Relaxed point defects in SiHfAs (P4/nmm)

Each is one defect in a periodic cell, named by the atoms that it adds and removes. Nearby atoms may have rearranged, and its site needn't be the most stable one. Unless it was free, the lattice is the bulk crystal's, which may come from another functional.

One interstitial H atom (As4HHf4Si4), relaxed in r2SCAN with the lattice free:
13
Lattice="-3.6017 -3.6014 0.0099 -3.6017 3.6014 -0.0099 0 -10.7818 -8.2529" pbc="T T T"
Si -0.04 -10.778 -8.222
Si -5.429 -8.992 -8.216
Si -1.855 -8.992 -8.216
Si -3.642 -10.777 -8.092
Hf -3.642 -8.946 -6.053
Hf -3.642 -5.402 -6.067
As -5.457 -7.167 -5.076
As -1.827 -7.167 -5.076
As -3.642 -5.409 -3.162
As -3.642 -1.821 -3.202
Hf -5.412 -3.602 -2.149
Hf -1.872 -3.602 -2.149
H -3.642 -0.29 -1.415
